Relaxed structures: amorphous SiO2/HfO2 with an oxide layer of 75% Al and 25% Ta

Each slab has the added oxide between SiO2 below and HfO2 above. Learned potentials melted, quenched and relaxed it. DFT then relaxed only its middle, for up to 12 steps.

A slab (Al6Hf24O110Si24Ta2), relaxed in r2SCAN:
166
Lattice="10.5 0 0 0 10.5 0 0 0 29" pbc="T T F"
O 0.84 8.941 5.276
O 9.098 7.178 5.518
O 3.725 9.862 5.539
O 5.346 7.885 5.595
O 6.382 10.398 5.729
O 1.665 0.791 5.842
O 8.989 4.465 5.78
O 8.192 1.866 5.935
O 2.261 3.598 6.007
O 4.191 5.452 5.971
O 6.791 5.821 5.995
Si 2.143 9.735 5.98
Si 9.937 8.491 6.055
O 8.937 9.77 6.144
Si 5.168 9.394 6.162
Si 8.383 5.905 6.265
Si 7.77 0.373 6.443
Si 5.375 6.476 6.393
Si 1.586 2.216 6.605
Si 9.028 3.075 6.632
O 0.037 2.566 6.811
Si 2.922 4.879 6.799
O 1.899 6.135 7.038
O 2.336 8.826 7.341
O 10.449 7.977 7.509
Si 1.474 7.513 7.817
O 5.347 9.317 7.791
O 8.534 5.994 7.89
O 7.542 0.557 8.039
O 2.355 1.893 7.991
O 5.153 6.781 7.99
O 8.458 3.424 8.13
O 3.437 4.273 8.229
Si 5.214 8.133 8.906
Si 2.932 2.97 9.044
Si 8.52 4.809 9
O 4.167 1.985 9.411
O 1.555 7.386 9.428
Si 7.703 0.872 9.616
O 7.044 4.695 9.77
O 3.963 8.687 9.767
O 9.12 0.264 10.05
O 1.909 3.431 10.146
O 6.252 7.671 10.129
O 6.248 0.402 10.232
O 9.568 5.041 10.213
O 7.818 2.335 10.318
Si 4.926 1.27 10.61
Si 6.853 3.497 10.841
Si 1.187 7.884 10.94
O 0.196 9.157 10.989
Si 10.217 0.181 11.249
O 5.415 2.742 11.249
O 0.934 1.306 11.302
Si 3.827 9.132 11.326
O 3.957 0.271 11.435
Si 1.533 2.814 11.609
Si 10.197 5.244 11.741
O 0.65 6.551 11.68
Si 5.924 7.253 11.718
O 2.444 8.462 11.784
O 5.169 5.813 11.913
O 0.403 3.835 12.114
O 4.97 8.476 12.23
O 7.059 4.005 12.319
O 2.899 3.037 12.464
O 9.431 0.429 12.647
O 7.217 7.421 12.726
Hf 4.565 4.081 12.906
O 9.234 5.463 13.008
Al 7.87 4.637 13.628
O 5.486 2.715 13.991
Si 10.115 0.429 14.126
O 0.802 9.821 14.075
O 3.693 5.309 14.304
Si 7.318 7.331 14.377
O 0.286 1.907 14.471
O 7.035 5.751 14.695
O 8.247 3.537 14.984
O 6.395 8.423 15.087
O 8.967 0.009 15.194
O 0.697 4.774 15.159
O 8.787 7.475 15.181
O 3.779 9.675 15.316
Hf 6.643 2.285 15.466
Hf 1.922 9.335 15.608
Ta 2.444 5.397 15.651
O 1.841 7.301 15.763
O 2.663 3.48 15.998
Hf 9.355 5.09 16.001
Al 5.356 9.457 15.988
Ta 1.026 2.539 16.141
Al 8.962 9.006 16.117
O 6.144 0.518 16.395
O 1.19 0.618 16.426
O 5.578 3.457 16.499
O 9.983 3.213 16.99
O 10.496 8.82 17.017
O 8.091 5.364 17.539
O 2.811 5.851 17.53
O 10.487 5.883 17.517
O 7.928 9.195 17.556
O 5.23 8.852 17.686
O 7.489 2.25 17.826
O 2.329 9.338 17.833
O 1.857 2.176 18.035
Hf 1.214 7.41 17.952
Hf 6.444 4.219 18.051
O 5.578 6.038 18.068
Al 1.363 0.438 18.249
Al 6.539 0.716 18.183
Al 6.166 7.613 18.585
O 10.195 0.545 18.947
O 4.877 0.765 18.909
Hf 9.106 2.421 19.187
O 4.872 3.849 19.213
Hf 3.855 9.333 19.238
Hf 9.044 9.28 19.184
Hf 3.425 2.416 19.284
Hf 9.225 5.705 19.251
Hf 3.857 5.774 19.294
O 10.223 7.589 19.397
O 10.169 3.997 19.525
O 7.611 0.395 19.63
O 2.426 7.456 19.622
O 7.629 7.529 19.603
O 2.429 0.463 19.747
O 7.671 4.045 19.725
O 2.508 4.15 19.788
O 4.883 7.644 19.813
O 8.809 2.293 21.342
O 3.562 5.788 21.349
O 8.812 5.779 21.342
O 8.806 9.281 21.342
O 3.56 2.282 21.351
O 3.558 9.284 21.35
O 1.034 2.286 21.537
O 6.282 2.286 21.537
O 1.037 5.787 21.542
O 6.285 5.785 21.535
O 1.032 9.286 21.536
O 6.281 9.286 21.538
Hf 2.151 0.536 21.833
Hf 7.398 0.536 21.825
Hf 2.154 4.036 21.833
Hf 7.405 4.036 21.828
Hf 2.153 7.537 21.835
Hf 7.401 7.536 21.825
Hf 4.82 2.284 22.933
Hf 10.067 2.285 22.926
Hf 4.822 5.784 22.931
Hf 10.066 5.783 22.928
Hf 4.816 9.284 22.933
Hf 10.065 9.284 22.925
O 3.525 0.534 23.304
O 8.775 0.537 23.291
O 3.531 4.037 23.303
O 8.778 4.037 23.303
O 3.528 7.537 23.306
O 8.776 7.533 23.294
O 0.715 0.535 23.355
O 5.968 0.535 23.357
O 0.719 4.034 23.357
O 5.972 4.035 23.355
O 0.717 7.537 23.358
O 5.97 7.534 23.354

A slab (Al6Hf24O110Si24Ta2), relaxed in r2SCAN:
166
Lattice="10.5 0 0 0 10.5 0 0 0 29" pbc="T T F"
O 9.739 0.756 5.247
O 1.187 9.284 5.377
O 9.006 8.667 5.575
O 8.738 3.546 5.674
O 8.251 6.157 5.658
Si 10.173 9.781 5.833
O 2.245 6.961 6.034
O 3.973 8.956 5.976
O 6.047 0.08 6.092
Si 9.345 2.083 6.158
O 5.645 2.652 6.183
O 3.972 4.904 6.183
O 6.487 8.022 6.245
Si 2.411 8.58 6.248
Si 8.047 7.609 6.372
Si 8.325 4.835 6.595
O 3.032 2.526 6.701
Si 5.438 9.182 6.651
O 0.265 2.458 6.824
Si 4.377 3.445 6.815
Si 6.451 1.424 6.896
O 8.058 1.578 7.018
Si 2.793 5.747 6.962
O 1.712 4.614 7.434
O 6.914 4.845 7.442
Si 1.647 2.975 7.456
O 10.213 9.863 7.454
O 9.506 5.06 7.708
O 2.159 9.079 7.784
O 8.411 7.379 7.981
O 3.34 6.514 8.274
O 5.422 9.258 8.294
O 5.941 1.275 8.428
O 4.755 3.789 8.375
O 0.404 7.352 8.377
Si 0.667 8.96 8.398
Si 9.608 6.411 8.606
Si 6.05 4.673 8.823
O 1.731 2.239 8.885
Si 5.737 10.461 9.301
O 9.785 1.305 9.569
O 5.466 5.98 9.58
Si 3.93 6.47 9.782
O 7.009 3.929 9.896
O 0.452 9.412 9.941
Si 0.584 2.226 10.015
O 7.106 10.121 10.085
O 9.517 6.059 10.173
O 0.228 3.743 10.296
O 4.63 0.374 10.401
O 4.002 7.962 10.474
Si 10.252 0.167 10.676
O 3.016 5.59 10.823
Si 10.014 4.884 11.185
O 0.919 1.192 11.272
Si 7.314 3.548 11.448
Si 7.531 0.319 11.476
O 7.537 1.919 11.494
O 9.052 10.266 11.687
O 8.717 4.259 11.902
Si 4.611 0.424 12.006
Si 3.487 8.292 11.967
O 0.666 5.385 12.2
Si 2.211 5.898 12.252
O 2.099 7.55 12.258
O 3.317 9.899 12.306
O 6.146 3.943 12.446
O 6.201 10.404 12.464
O 4.42 1.751 12.809
O 4.598 7.84 13.074
O 3.035 5.436 13.525
Al 5.383 2.965 13.658
O 8.293 10.008 14.301
O 0.721 9.125 14.541
O 1.248 1.283 14.601
O 6.735 2.167 14.616
Si 4.595 8.379 14.611
O 4.377 10.024 14.625
Hf 6.556 0.148 14.748
Ta 2.199 10.216 14.712
O 4.457 3.534 14.943
Al 3.812 5.076 15.064
O 6.097 8.158 15.147
Al 9.49 9.077 15.145
O 7.58 4.847 15.214
O 3.22 7.97 15.365
O 8.744 7.506 15.472
Ta 7.181 6.535 15.824
Al 7.59 3.181 15.876
O 9.165 2.446 16.055
O 5.162 5.872 16.163
O 2.541 5.347 16.267
Hf 0.204 1.404 16.402
O 2.181 0.003 16.525
O 6.396 0.257 16.621
O 9.702 10.105 16.579
Hf 2.698 7.203 17.208
O 6.999 3.433 17.59
O 1.07 2.846 17.654
O 7.312 6.229 17.656
O 1.204 8.42 17.823
O 4.136 3.477 18.011
Hf 2.322 4.384 18.032
O 7.736 8.873 18.115
Hf 5.593 5.005 18.208
O 3.98 8.471 18.155
O 4.224 0.529 18.325
Al 9.226 9.987 18.328
O 0.307 0.534 18.527
O 1.294 6.012 18.481
Hf 6.193 10.289 18.495
Hf 2.464 10.038 18.558
O 8.119 0.82 18.729
O 3.759 6.03 18.66
Hf 7.558 2.593 19.422
Hf 7.684 7.411 19.485
Hf 4.178 2.147 19.559
Hf 0.693 2.203 19.611
Hf 0.479 7.471 19.572
O 5.92 6.401 19.696
O 9.325 6.389 19.657
Al 4.498 7.544 19.712
O 5.99 1.288 19.847
O 2.402 1.066 19.915
O 9.426 3.222 19.923
O 9.536 8.989 19.861
O 2.28 3.6 19.966
O 5.869 3.774 19.953
O 5.824 8.866 20.004
O 2.316 8.681 20.087
O 0.623 2.44 21.643
O 4.147 2.441 21.645
O 7.635 2.438 21.648
O 0.637 7.691 21.641
O 4.157 7.693 21.638
O 7.647 7.69 21.643
O 0.64 4.966 21.841
O 4.145 4.967 21.842
O 7.641 4.969 21.847
O 0.638 10.219 21.834
O 4.143 10.22 21.832
O 7.641 10.22 21.841
Hf 2.39 3.86 22.125
Hf 5.893 3.855 22.134
Hf 9.387 3.854 22.131
Hf 2.392 9.109 22.118
Hf 5.894 9.105 22.122
Hf 9.389 9.105 22.124
Hf 0.634 1.192 23.226
Hf 4.139 1.191 23.227
Hf 7.637 1.192 23.233
Hf 0.643 6.444 23.227
Hf 4.148 6.446 23.226
Hf 7.646 6.445 23.233
O 5.885 0.045 23.649
O 2.388 0.051 23.644
O 2.382 2.49 23.593
O 5.887 2.488 23.611
O 9.381 2.489 23.609
O 2.394 5.304 23.65
O 2.398 7.743 23.59
O 5.898 7.742 23.601
O 9.394 7.741 23.604
O 9.39 0.045 23.651
O 5.893 5.3 23.658
O 9.396 5.298 23.655

A slab (Al6Hf24O110Si24Ta2), relaxed in r2SCAN:
166
Lattice="10.5 0 0 0 10.5 0 0 0 28" pbc="T T F"
O 8.508 2.124 5.125
O 8 7.351 5.135
O 0.157 7.94 5.092
O 2.84 7.321 5.175
O 0.565 1.267 5.279
O 5.411 6.386 5.34
O 2.162 9.77 5.289
O 5.884 2.443 5.364
O 3.276 1.653 5.495
O 7.429 4.682 5.493
O 9.048 9.944 5.49
Si 1.643 8.293 5.672
Si 9.2 8.319 5.741
Si 9.534 1 5.758
Si 7.337 3.072 5.798
Si 6.974 6.236 5.811
Si 1.981 0.748 5.904
Si 3.934 6.487 6.034
Si 4.66 1.943 6.314
O 3.195 5.057 6.259
O 4.979 0.571 7.13
O 9.196 7.953 7.344
O 1.437 8.235 7.269
O 9.583 1.3 7.361
O 7.467 2.858 7.406
O 4.41 3.12 7.403
O 7.012 6.582 7.412
O 1.915 0.639 7.55
Si 3.121 4.091 7.547
O 4.149 7.168 7.476
O 1.792 3.168 7.679
O 7.395 0.229 7.976
Si 8.22 1.629 8.164
Si 5.835 0.018 8.383
Si 8.152 7.243 8.373
Si 1.863 1.843 8.641
O 3.107 5.006 8.822
Si 1.638 8.436 8.841
O 5.644 8.969 8.783
O 9.016 5.893 8.897
Si 4.432 7.866 8.894
O 3.177 8.842 9.217
O 5.595 1.224 9.495
O 0.618 9.495 9.469
O 3.131 1.961 9.621
O 1.442 7.027 9.58
O 0.673 1.55 9.717
O 8.351 2.107 9.71
O 7.98 7.669 9.945
O 4.663 6.665 9.995
Si 3.818 5.261 10.22
Si 4.563 2.244 10.254
O 4.739 3.898 10.422
Si 8.838 6.19 10.514
Si 0.522 0.164 10.582
O 8.343 4.55 10.911
Si 8.422 2.948 11.056
Si 1.353 6.574 11.132
O 2.598 5.473 11.29
O 10.303 6.134 11.263
O 9.563 10.442 11.254
O 1.6 0.014 11.758
O 4.745 1.717 11.775
O 9.482 2.398 12.123
O 7.012 3.079 12.103
O 7.907 6.456 12.07
O 7.206 0.59 12.171
O 1.614 7.696 12.24
Si 6.131 1.731 12.58
Si 8.653 10.457 12.567
Al 7.569 4.808 12.744
O 5.296 7.773 12.695
O 8.319 8.919 12.913
Al 1.707 9.248 12.915
Ta 7.112 7.592 13.373
O 8.999 4.504 13.703
O 6.325 5.504 13.784
O 3.242 9.271 13.883
O 9.267 0.532 13.994
Si 4.546 8.343 14.005
O 5.809 1.722 14.106
Ta 9.411 2.745 14.12
O 5.75 9.328 14.514
O 0.958 9.666 14.482
Al 5.476 0.423 15.147
O 0.422 2.557 15.136
Al 5.21 5.47 15.138
O 4.318 7.112 15.055
O 7.643 7.424 15.116
O 7.967 2.527 15.211
Al 2.464 10.123 15.425
O 4.234 4.097 15.463
Al 10.183 10.37 15.523
O 3.793 0.815 15.55
O 1.397 0.499 16.562
O 6.181 0.822 16.689
Hf 4.173 2.589 16.72
O 9.765 9.003 16.682
O 9.381 0.942 16.803
O 5.862 6.07 16.751
O 2.617 8.877 16.777
O 2.354 6.313 16.991
O 9.463 6.431 17.028
O 2.319 3.284 17.114
O 6.022 3.363 17.118
O 9.399 3.547 17.149
Hf 7.71 2.261 17.234
Hf 7.606 7.411 17.16
O 5.863 8.645 17.176
Hf 0.549 2.321 17.264
Hf 0.68 7.426 17.348
Hf 4.142 7.45 17.304
O 4.043 0.812 18.287
Hf 5.821 10.212 18.439
Hf 2.412 4.846 18.501
Hf 5.894 4.804 18.516
Hf 9.391 4.967 18.544
Hf 2.342 10.229 18.473
Hf 9.401 10.159 18.487
O 7.567 6.032 18.645
O 7.649 0.774 18.717
O 4.192 6.055 18.733
O 0.616 0.879 18.841
O 0.671 6.072 18.83
O 7.877 8.714 18.797
O 4.149 3.546 18.855
O 0.706 8.768 18.881
O 4.043 8.803 18.941
O 7.673 3.534 18.985
O 0.656 3.587 18.969
O 2.412 4.67 20.602
O 5.909 4.676 20.599
O 9.41 4.67 20.597
O 2.413 9.918 20.601
O 5.91 9.925 20.598
O 9.407 9.921 20.598
O 2.41 2.141 20.794
O 5.909 2.148 20.792
O 9.411 2.144 20.794
O 2.409 7.391 20.795
O 5.91 7.398 20.798
O 9.41 7.393 20.788
Hf 0.661 3.258 21.083
Hf 4.159 3.261 21.083
Hf 7.66 3.262 21.081
Hf 0.66 8.507 21.08
Hf 4.158 8.51 21.085
Hf 7.66 8.512 21.081
Hf 2.409 0.671 22.185
Hf 5.909 0.675 22.182
Hf 9.408 0.672 22.183
Hf 2.409 5.921 22.187
Hf 5.909 5.925 22.186
Hf 9.409 5.924 22.181
O 0.659 1.819 22.612
O 4.159 1.821 22.609
O 7.658 1.822 22.607
O 0.659 4.628 22.555
O 4.161 4.629 22.558
O 7.66 4.63 22.554
O 0.657 7.07 22.609
O 4.157 7.07 22.613
O 7.663 7.072 22.608
O 0.658 9.877 22.552
O 4.161 9.879 22.558
O 7.66 9.88 22.556

A slab (Al6Hf24O110Si24Ta2), relaxed in r2SCAN:
166
Lattice="10.5 0 0 0 10.5 0 0 0 29" pbc="T T F"
O 2.934 7.616 5.192
O 2.021 5.082 5.346
O 2.283 10.496 5.56
O 10.009 3.853 5.711
O 4.697 5.555 5.75
Si 3.159 6.142 5.876
O 1.854 2.555 5.966
O 7.084 4.106 5.967
Si 1.091 3.98 6.144
Si 2.674 8.983 6.074
O 6.705 0.15 6.325
Si 2.622 1.268 6.544
O 4.266 1.364 6.532
O 9.384 10.019 6.521
Si 8.585 3.684 6.557
Si 6.032 5.204 6.64
O 4.204 9.258 6.652
Si 5.177 0.056 6.931
O 8.49 2.088 6.901
O 6.965 6.523 6.894
O 1.292 8.655 6.906
Si 8.154 0.487 7.052
O 9.471 7.399 7.124
Si 10.236 8.835 7.317
O 2.877 6.383 7.463
O 1.141 4.42 7.71
O 8.774 4.814 7.738
Si 8.352 6.4 7.756
O 2.164 1.002 8.104
O 5.543 4.683 8.114
Si 2.068 5.465 8.527
O 5.476 10.496 8.494
O 8.065 0.122 8.63
O 3.83 2.743 8.84
O 10.206 9.215 8.897
O 7.921 6.971 9.159
Si 4.597 4.093 9.287
Si 2.75 1.703 9.443
O 3.278 5.012 9.543
O 1.143 6.399 9.496
Si 9.09 10.035 9.736
Si 5.177 0.121 10.075
O 3.668 0.679 10.29
O 1.488 2.296 10.316
O 9.795 0.761 10.507
O 5.545 3.761 10.566
O 6.234 1.193 10.706
Si 8.238 7.375 10.66
O 8.331 9.005 10.748
O 5.201 9.214 10.918
Si 0.675 6.926 10.958
O 9.599 6.665 11.091
Si 0.552 1.377 11.318
O 0.817 8.517 11.257
Si 6.167 2.595 11.53
O 7.05 6.673 11.465
O 1.661 0.322 11.767
O 7.596 2.979 12.233
O 1.468 6.289 12.199
Si 4.671 8.81 12.415
Si 1.602 9.348 12.382
O 3.067 8.728 12.518
O 10.392 1.9 12.724
O 5.223 2.381 12.841
O 10.127 4.59 12.758
Si 6.456 6.404 12.916
Al 9.19 3.2 13.002
O 5.204 7.413 13.021
O 5.974 4.948 13.325
Si 0.976 5.227 13.32
O 2.232 4.206 13.434
O 5.136 9.928 13.459
O 0.922 9.672 13.848
O 7.662 6.703 13.985
Hf 4.623 1.081 14.318
O 2.62 1.549 14.284
Hf 6.516 3.43 14.471
O 8.098 9.211 14.553
O 8.558 3.323 14.66
Ta 0.847 0.857 14.831
O 6.645 1.337 14.783
O 0.786 5.846 14.832
Hf 2.701 3.542 15.165
Si 7.866 7.764 15.151
Al 7.867 0.236 15.286
O 0.701 2.809 15.311
O 4.645 2.944 15.283
O 9.445 0.98 15.574
O 3.787 5.38 15.562
Al 9.581 2.894 16.145
O 6.419 7.756 16.062
O 6.549 4.764 16.179
O 9.029 7.289 16.221
O 4.269 0.255 16.275
Al 10.457 6.123 16.318
O 1.561 0.377 16.409
Ta 5.155 6.06 16.504
O 9.69 4.595 16.855
O 7.261 10.244 16.955
O 4.069 7.757 17.138
Hf 5.393 9.407 17.223
O 7.962 2.661 17.254
O 2.635 2.857 17.341
O 1.246 6.537 17.622
Hf 3.01 0.813 17.828
O 10.302 2.118 17.796
Hf 7.94 4.575 18.009
O 4.375 5.307 18.129
Al 2.542 7.742 18.125
Hf 8.569 0.927 18.205
O 6.685 6.226 18.169
O 9.507 9.583 18.18
Hf 8.154 7.971 18.34
O 2.058 9.418 18.34
Al 3.488 3.839 18.532
O 9.13 6.242 18.672
O 6.033 8.465 18.901
O 4.557 10.403 18.867
O 4.576 2.639 19.142
Hf 0.596 2.715 19.483
Hf 0.472 5.985 19.548
O 2.096 4.344 19.569
Hf 5.311 6.562 19.648
Hf 0.464 9.767 19.611
O 7.408 0.343 19.673
O 2.01 1.111 19.697
O 3.244 7.301 19.743
O 7.347 3.805 19.826
O 0.42 7.863 19.782
O 9.826 1.109 20.045
O 9.9 4.247 20.019
O 8.004 8.242 20.174
Hf 5.886 9.815 20.612
Hf 5.696 3.021 20.772
O 4.649 4.976 20.794
O 7.038 6.14 21.071
O 5.149 7.707 21.359
O 1.622 9.516 21.358
O 6.309 1.334 21.538
O 1.257 2.871 21.483
O 1.476 6.131 21.498
O 9.633 9.491 21.481
Hf 2.833 0.879 21.62
Hf 8.472 4.559 21.737
O 9.519 6.349 21.735
Hf 8.439 0.736 21.772
O 3.882 2.698 21.772
Hf 2.776 4.492 21.797
Hf 3.064 7.916 21.806
O 9.128 2.655 21.977
O 4.06 9.84 22.044
Hf 8.135 7.859 22.143
O 7.132 9.652 22.14
O 6.563 4.072 22.517
Hf 5.69 5.936 22.596
O 3.694 6.082 22.858
Hf 0.44 9.589 23.07
Hf 0.264 2.704 23.177
Hf 0.379 6.242 23.196
O 1.652 0.921 23.283
O 1.733 7.967 23.436
O 9.648 0.739 23.465
O 1.645 4.346 23.506
O 9.669 4.53 23.517
O 6.965 7.062 23.548
O 9.706 7.999 23.621

A slab (Al6Hf24O110Si24Ta2), relaxed in r2SCAN:
166
Lattice="10.5 0 0 0 10.5 0 0 0 29" pbc="T T F"
O 0.076 7.246 5.319
O 2.615 6.814 5.495
O 7.717 6.801 5.848
O 3.907 4.44 5.9
O 5.443 2.107 5.986
O 6.523 4.466 6.037
O 1.752 9.341 5.961
O 3.986 0.092 6.145
O 5.176 6.732 6.138
Si 1.427 7.761 6.071
Si 9.23 7.217 6.248
Si 3.738 6.014 6.328
O 6.92 10.473 6.331
O 9.103 8.836 6.434
Si 5.208 3.607 6.463
Si 6.545 5.991 6.604
Si 5.449 0.635 6.665
Si 2.524 10.424 6.893
O 1.488 1.186 7.119
Si 8.323 10.082 7.102
O 9.348 0.839 7.304
O 10.342 3.313 7.333
O 9.539 5.99 7.293
O 1.266 7.563 7.688
Si 0.108 1.765 7.813
O 3.376 6.123 7.913
O 5.057 3.62 8.079
Si 10.142 4.735 8.113
O 5.37 0.556 8.285
O 6.45 5.825 8.255
O 2.964 9.984 8.412
O 7.96 9.428 8.528
O 1.083 5.178 8.724
Si 2.001 6.512 8.684
Si 5.653 4.68 9.142
Si 4.172 0.146 9.29
O 9.14 4.3 9.296
O 0.402 1.607 9.374
O 10.099 8.19 9.723
Si 8.809 9.167 9.947
O 3.495 1.455 10.041
O 6.7 3.947 10.109
O 4.465 5.191 10.115
O 2.138 7.313 10.054
Si 8.238 3.871 10.543
O 4.742 9.702 10.462
Si 0.481 0.619 10.649
O 2.422 3.903 10.684
Si 0.944 8.221 10.662
O 1.402 9.778 10.714
O 9.455 10.498 10.696
Si 2.685 2.377 11.101
O 7.976 8.415 11.116
O 8.421 2.406 11.189
Si 3.652 4.769 11.508
O 1.326 1.615 11.668
O 8.599 4.93 11.72
O 0.666 7.617 12.129
Si 4.821 9.601 12.085
O 3.796 2.953 12.257
O 2.673 5.851 12.308
O 4.961 5.233 12.483
O 4.309 8.092 12.456
Si 7.418 8.492 12.63
O 6.384 9.74 12.585
O 4.114 0.338 12.817
Al 8.148 2.022 12.835
Si 1.374 6.455 13.047
Si 5.049 6.738 13.027
O 6.622 7.138 12.977
Si 9.32 4.81 13.143
O 0.37 5.172 13.132
Al 4.693 1.889 13.333
O 6.498 2.128 13.499
O 9.263 3.237 13.665
O 9.063 0.861 13.791
O 8.395 8.676 13.952
O 8.48 5.689 14.16
O 1.566 7.087 14.501
O 4.6 6.633 14.606
Al 8.55 10.195 15.05
Ta 10.314 2.088 15.072
O 1.639 2.198 15.074
O 4.526 2.247 15.086
Al 6.319 2.09 15.321
Hf 8.489 7.018 15.527
O 7.068 0.547 15.731
O 2.521 4.918 15.873
O 5.892 8.818 15.893
O 10.02 0.464 16.017
Al 1.626 6.461 16.136
O 6.852 3.441 16.242
Hf 3.039 3.176 16.331
O 10.157 6.283 16.3
Ta 4.928 7.3 16.282
O 9.93 3.328 16.362
O 8.651 8.948 16.409
O 6.801 6.421 16.469
O 3.04 7.984 16.64
Hf 6.622 9.849 17.515
O 4.709 5.841 17.642
O 4.78 0.404 17.736
Hf 6.412 4.581 17.708
O 4.54 3.202 17.843
O 8.256 0.625 17.946
O 1.759 2.925 17.917
Hf 10.391 4.657 17.874
O 1.402 6.061 17.92
Hf 3.17 9.506 18.05
Hf 9.789 9.722 17.992
O 1.31 10.421 17.982
O 8.421 5.227 18.121
O 5.077 8.435 18.264
O 7.821 8.631 18.719
O 10.333 8.056 19.004
Hf 4.944 1.795 19.235
O 10 2.967 19.162
O 6.704 3.11 19.192
Hf 1.187 1.599 19.254
Hf 8.293 1.913 19.413
Hf 4.501 6.837 19.404
Hf 8.473 6.886 19.358
O 2.743 8.192 19.423
Al 1.318 6.909 19.519
O 3.093 0.796 19.721
O 6.468 6.025 19.729
O 9.996 0.448 19.792
O 6.498 0.574 19.796
O 10.23 5.73 19.835
O 2.941 5.736 19.923
O 1.294 6.97 21.444
O 4.777 6.97 21.445
O 8.287 6.964 21.442
O 1.291 1.723 21.463
O 4.781 1.722 21.463
O 8.287 1.718 21.461
O 8.289 4.436 21.647
O 1.292 9.694 21.646
O 4.787 9.695 21.646
O 8.289 9.691 21.639
O 1.289 4.441 21.656
O 4.789 4.441 21.656
Hf 3.039 0.314 21.943
Hf 6.539 0.308 21.938
Hf 10.04 0.308 21.939
Hf 3.039 5.558 21.934
Hf 6.54 5.552 21.93
Hf 10.039 5.551 21.93
Hf 4.789 2.971 23.049
Hf 8.289 2.969 23.046
Hf 1.291 8.218 23.03
Hf 4.787 8.22 23.031
Hf 8.289 8.217 23.026
Hf 1.289 2.971 23.05
O 3.038 1.675 23.426
O 6.539 1.673 23.416
O 10.039 1.671 23.418
O 3.037 6.925 23.409
O 6.537 6.924 23.396
O 10.04 6.921 23.398
O 3.039 4.12 23.469
O 6.542 4.117 23.468
O 10.035 4.116 23.468
O 3.039 9.368 23.462
O 6.541 9.364 23.457
O 10.038 9.361 23.456
